Relaxed point defects in ZnO (P63mc)

Each is one defect in a periodic cell, named by the atoms that it adds and removes. Nearby atoms may have rearranged, and its site needn't be the most stable one. Unless it was free, the lattice is the bulk crystal's, which may come from another functional.

One interstitial Se atom (O36SeZn36), loosely relaxed in r2SCAN:
73
Lattice="9.706 0 0 4.853 8.4057 0 0 0 10.4218" pbc="T T T"
Zn 3.207 1.871 0.044
Zn 11.32 4.626 0.045
Zn 8.115 4.669 0.043
Zn 9.695 7.447 0.032
Zn 6.497 7.479 0.042
Zn 4.886 4.676 0.085
Zn 7.489 0.576 1.664
O 6.163 1.938 1.663
O 12.86 7.153 1.667
O 9.888 1.956 1.781
O 3.199 1.875 2
O 8.108 4.642 2.01
O 11.33 4.612 2.001
O 4.91 4.687 2.039
O 6.464 7.48 2.009
O 9.713 7.459 2.008
Zn 4.77 0.932 2.619
Zn 6.514 3.633 2.6
Zn 3.279 3.741 2.59
Zn 11.297 6.443 2.621
Zn 8.061 6.511 2.6
Zn 4.795 6.6 2.598
Zn 1.624 0.929 2.673
Zn 9.723 3.719 2.674
Se 8.733 1.278 3.471
O 4.924 0.952 4.574
O 6.525 3.721 4.587
O 3.315 3.767 4.566
O 8.115 6.539 4.564
O 4.878 6.569 4.583
O 11.387 6.57 4.576
O 1.787 0.963 4.665
O 9.836 3.843 4.669
Zn 3.355 1.935 5.235
Zn 4.929 4.699 5.154
Zn 8.149 4.673 5.188
Zn 11.456 4.722 5.24
Zn 6.512 7.494 5.188
Zn 9.735 7.476 5.153
O 8.01 0.882 5.335
Zn 6.406 1.942 5.375
Zn 9.971 2 5.415
Zn 12.987 7.368 5.361
O 4.867 4.664 7.128
O 9.699 7.448 7.122
O 3.253 1.902 7.195
O 11.378 4.638 7.199
O 8.128 4.682 7.162
O 6.516 7.467 7.162
O 9.768 1.882 7.34
O 6.414 1.903 7.386
O 12.957 7.386 7.372
Zn 8.09 0.92 7.713
Zn 1.694 0.901 7.831
Zn 4.793 0.868 7.787
Zn 6.497 3.823 7.786
Zn 9.732 3.784 7.837
Zn 4.949 6.496 7.788
Zn 8.106 6.527 7.833
Zn 11.26 6.49 7.783
Zn 3.291 3.747 7.864
O 4.746 0.864 9.745
O 6.491 3.833 9.748
O 4.957 6.49 9.749
O 11.224 6.457 9.74
O 1.638 0.906 9.779
O 3.27 3.744 9.834
O 9.701 3.741 9.786
O 8.088 6.524 9.801
O 8.012 0.874 9.868
Zn 6.319 1.951 10.084
Zn 12.947 7.275 10.093
Zn 9.698 1.843 10.278

One interstitial Se atom (O36SeZn36, charge +2), loosely relaxed in r2SCAN:
73
Lattice="9.706 0 0 4.853 8.4057 0 0 0 10.4218" pbc="T T T"
Zn 4.877 4.691 0.01
Zn 8.073 4.689 0.035
Zn 11.348 4.664 0.039
O 6.294 1.987 1.795
O 12.909 7.3 1.808
Zn 7.669 0.738 1.872
O 3.273 1.939 1.93
O 11.298 4.606 1.995
O 4.868 4.707 1.977
O 8.1 4.656 1.997
O 6.477 7.452 1.961
O 9.71 7.498 1.961
O 9.514 1.781 2.376
Zn 1.87 0.854 2.536
Zn 4.838 0.949 2.615
Zn 3.26 3.78 2.605
Zn 6.468 3.762 2.603
Zn 8.109 6.523 2.585
Zn 11.281 6.482 2.574
Zn 4.847 6.554 2.622
Zn 9.689 3.789 2.691
Se 9.281 0.81 3.954
O 7.504 0.623 4.112
O 1.815 0.946 4.55
O 8.075 6.525 4.548
O 11.251 6.481 4.538
O 4.835 0.935 4.569
O 6.54 3.717 4.572
O 3.282 3.761 4.574
O 9.771 3.842 4.649
O 4.849 6.515 4.63
Zn 6.419 1.888 5.199
Zn 4.922 4.638 5.192
Zn 8.109 4.703 5.244
Zn 6.517 7.464 5.22
Zn 9.675 7.475 5.167
Zn 3.34 1.94 5.259
Zn 11.422 4.698 5.254
Zn 12.837 7.251 5.258
Zn 10.072 2.229 5.608
O 9.703 7.467 7.135
O 3.245 1.891 7.213
O 6.522 1.864 7.156
O 4.867 4.662 7.151
O 8.125 4.676 7.206
O 11.34 4.652 7.213
O 6.496 7.492 7.178
O 12.942 7.489 7.181
O 9.766 1.898 7.436
Zn 4.873 0.915 7.746
Zn 8.088 0.924 7.847
Zn 3.271 3.759 7.84
Zn 6.486 3.76 7.764
Zn 4.889 6.522 7.751
Zn 8.104 6.545 7.824
Zn 11.288 6.533 7.78
Zn 1.719 0.885 7.906
Zn 9.716 3.846 7.956
O 4.818 0.905 9.708
O 6.484 3.802 9.725
O 4.9 6.525 9.713
O 11.27 6.492 9.737
O 3.255 3.765 9.8
O 8.106 6.529 9.788
O 1.636 0.919 9.887
O 8.043 0.904 9.903
O 9.702 3.715 9.917
Zn 9.706 1.834 10.227
Zn 6.343 1.96 10.235
Zn 12.941 7.312 10.25
Zn 3.277 1.902 10.391
Zn 6.487 7.422 10.411
Zn 9.707 7.477 10.411

One interstitial Se atom (O36SeZn36, charge +4), loosely relaxed in r2SCAN:
73
Lattice="9.706 0 0 4.853 8.4057 0 0 0 10.4218" pbc="T T T"
Zn 11.324 4.684 0.008
Zn 9.697 7.502 0.016
Zn 3.342 1.956 0.123
Se 0.452 0.286 1.145
O 6.521 1.905 1.958
O 4.889 4.728 1.954
O 8.097 4.695 1.964
O 11.319 4.662 1.973
O 9.672 7.518 1.98
O 12.928 7.487 2.024
O 3.293 1.932 2.078
O 9.938 1.653 2.19
O 6.38 7.813 2.188
Zn 4.926 0.97 2.612
Zn 3.272 3.831 2.609
Zn 6.468 3.759 2.592
Zn 9.71 3.828 2.612
Zn 8.151 6.524 2.61
Zn 11.26 6.529 2.576
Zn 7.878 0.884 2.8
Zn 4.685 6.413 2.797
Zn 2.053 1.194 3.265
O 6.447 3.745 4.549
O 11.283 6.539 4.533
O 4.847 0.962 4.576
O 9.699 3.721 4.56
O 3.233 3.753 4.573
O 8.04 6.593 4.557
O 8.06 0.937 4.7
O 4.825 6.542 4.697
O 1.62 0.969 5.078
Zn 8.055 4.688 5.114
Zn 11.334 4.692 5.182
Zn 12.858 7.44 5.239
Zn 9.708 7.505 5.182
Zn 6.428 1.923 5.261
Zn 9.582 1.946 5.309
Zn 4.856 4.635 5.256
Zn 6.445 7.376 5.316
Zn 3.453 2.018 5.396
O 8.032 4.668 7.076
O 11.362 4.696 7.144
O 9.73 7.529 7.146
O 6.402 1.906 7.209
O 4.834 4.629 7.205
O 12.881 7.455 7.184
Zn 1.627 0.976 7.287
O 3.263 1.913 7.328
O 9.642 1.906 7.4
O 6.455 7.449 7.403
Zn 7.912 0.867 7.742
Zn 9.696 3.934 7.682
Zn 4.7 6.455 7.743
Zn 8.234 6.472 7.689
Zn 6.464 3.756 7.834
Zn 11.278 6.531 7.828
Zn 4.853 0.929 7.912
Zn 3.212 3.782 7.91
Zn 9.596 2.01 9.513
Zn 6.515 7.348 9.515
O 9.715 3.86 9.696
O 8.175 6.523 9.702
O 8.064 0.902 9.759
O 6.491 3.766 9.796
O 11.272 6.533 9.791
O 4.797 6.565 9.76
O 4.845 0.963 9.867
O 3.236 3.752 9.864
O 1.534 0.914 10.288
Zn 6.493 1.906 10.409
Zn 4.883 4.698 10.404
Zn 8.088 4.693 10.413
Zn 12.834 7.431 10.397

One interstitial Se atom (O36SeZn36, charge +1, atomic moments summing to 0.8 μB), loosely relaxed in r2SCAN:
73
Lattice="9.706 0 0 4.853 8.4057 0 0 0 10.4218" pbc="T T T"
Zn 3.21 1.882 0.034
Zn 11.324 4.627 0.038
Zn 8.116 4.682 0.037
Zn 6.507 7.475 0.044
Zn 9.702 7.459 0.024
Zn 4.874 4.691 0.058
Zn 7.417 0.627 1.551
O 6.146 1.999 1.679
O 12.874 7.232 1.707
O 9.897 1.915 1.878
O 3.227 1.901 1.992
O 8.109 4.638 2.008
O 11.332 4.633 1.998
O 4.888 4.725 2.015
O 6.494 7.474 2.013
O 9.735 7.482 2.003
Zn 4.784 0.947 2.633
Zn 6.48 3.698 2.593
Zn 9.727 3.742 2.635
Zn 3.281 3.761 2.595
Zn 8.1 6.511 2.598
Zn 11.307 6.464 2.627
Zn 4.825 6.609 2.61
Zn 1.732 0.904 2.687
Se 8.779 1.09 3.383
O 4.928 0.945 4.586
O 6.525 3.712 4.572
O 9.772 3.723 4.625
O 3.293 3.758 4.566
O 8.129 6.529 4.563
O 11.383 6.545 4.588
O 4.879 6.564 4.597
O 1.766 0.964 4.679
O 8.077 0.909 5.194
Zn 3.353 1.929 5.247
Zn 4.913 4.684 5.151
Zn 8.139 4.671 5.192
Zn 11.393 4.671 5.206
Zn 6.529 7.477 5.202
Zn 9.738 7.471 5.175
Zn 6.417 1.937 5.36
Zn 12.979 7.339 5.39
Zn 9.958 1.951 5.47
O 4.858 4.666 7.122
O 9.707 7.447 7.137
O 3.244 1.896 7.202
O 11.348 4.628 7.17
O 8.134 4.679 7.159
O 6.522 7.469 7.171
O 6.437 1.895 7.351
O 9.744 1.859 7.38
O 12.949 7.413 7.361
Zn 4.799 0.873 7.777
Zn 8.074 0.918 7.804
Zn 3.272 3.75 7.84
Zn 6.494 3.827 7.765
Zn 4.948 6.499 7.778
Zn 8.113 6.525 7.836
Zn 11.262 6.474 7.785
Zn 1.695 0.893 7.859
Zn 9.722 3.774 7.855
O 4.748 0.876 9.737
O 6.491 3.865 9.728
O 4.96 6.51 9.74
O 11.242 6.464 9.747
O 1.623 0.915 9.814
O 9.7 3.724 9.814
O 3.266 3.751 9.814
O 8.1 6.532 9.804
O 7.992 0.897 9.928
Zn 6.26 2.012 10.083
Zn 12.959 7.261 10.109
Zn 9.702 1.844 10.329

One interstitial Se atom (O36SeZn36, charge +3, atomic moments summing to 0.8 μB), loosely relaxed in r2SCAN:
73
Lattice="9.706 0 0 4.853 8.4057 0 0 0 10.4218" pbc="T T T"
Zn 11.333 4.649 0.047
Zn 4.867 4.696 0.001
Zn 8.075 4.687 0.032
Zn 6.489 7.421 0.034
Zn 7.776 0.824 1.656
O 6.324 1.986 1.775
O 12.924 7.363 1.828
O 3.292 1.939 1.953
O 8.113 4.633 1.998
O 11.297 4.618 2.008
O 4.867 4.713 1.97
O 6.474 7.463 2.014
O 9.702 7.498 1.961
O 9.501 1.723 2.468
Zn 1.921 0.849 2.584
Zn 4.888 0.947 2.595
Zn 3.263 3.787 2.6
Zn 6.465 3.757 2.587
Zn 4.836 6.542 2.601
Zn 8.12 6.506 2.579
Zn 11.294 6.518 2.55
Zn 9.701 3.792 2.692
Se 9.233 0.757 3.937
O 7.552 0.679 4.203
O 8.087 6.508 4.544
O 11.241 6.48 4.519
O 4.855 0.929 4.558
O 1.794 0.964 4.607
O 6.504 3.742 4.559
O 3.268 3.778 4.571
O 4.829 6.58 4.617
O 9.744 3.705 4.66
Zn 6.37 1.944 5.232
Zn 3.39 1.957 5.241
Zn 4.9 4.68 5.188
Zn 8.11 4.676 5.223
Zn 11.371 4.688 5.214
Zn 6.545 7.434 5.249
Zn 9.672 7.473 5.177
Zn 12.8 7.172 5.34
Zn 10.288 2.19 5.675
O 4.848 4.675 7.139
O 9.695 7.468 7.14
O 3.223 1.905 7.19
O 6.495 1.87 7.173
O 8.109 4.676 7.178
O 11.32 4.652 7.177
O 6.496 7.473 7.188
O 12.924 7.466 7.227
O 9.764 1.864 7.456
Zn 4.839 0.913 7.754
Zn 8.057 0.913 7.818
Zn 3.25 3.771 7.835
Zn 6.473 3.778 7.756
Zn 4.892 6.52 7.774
Zn 8.106 6.529 7.837
Zn 11.255 6.515 7.82
Zn 1.759 0.848 7.924
Zn 9.694 3.854 7.913
O 4.8 0.907 9.71
O 6.479 3.829 9.713
O 4.908 6.537 9.732
O 3.246 3.77 9.796
O 8.094 6.53 9.798
O 11.263 6.487 9.77
O 1.66 0.905 9.894
O 8.04 0.918 9.911
O 9.696 3.73 9.876
Zn 9.733 1.844 10.035
Zn 6.3 1.997 10.197
Zn 12.939 7.293 10.244
Zn 3.275 1.917 10.411
Zn 9.693 7.482 10.413
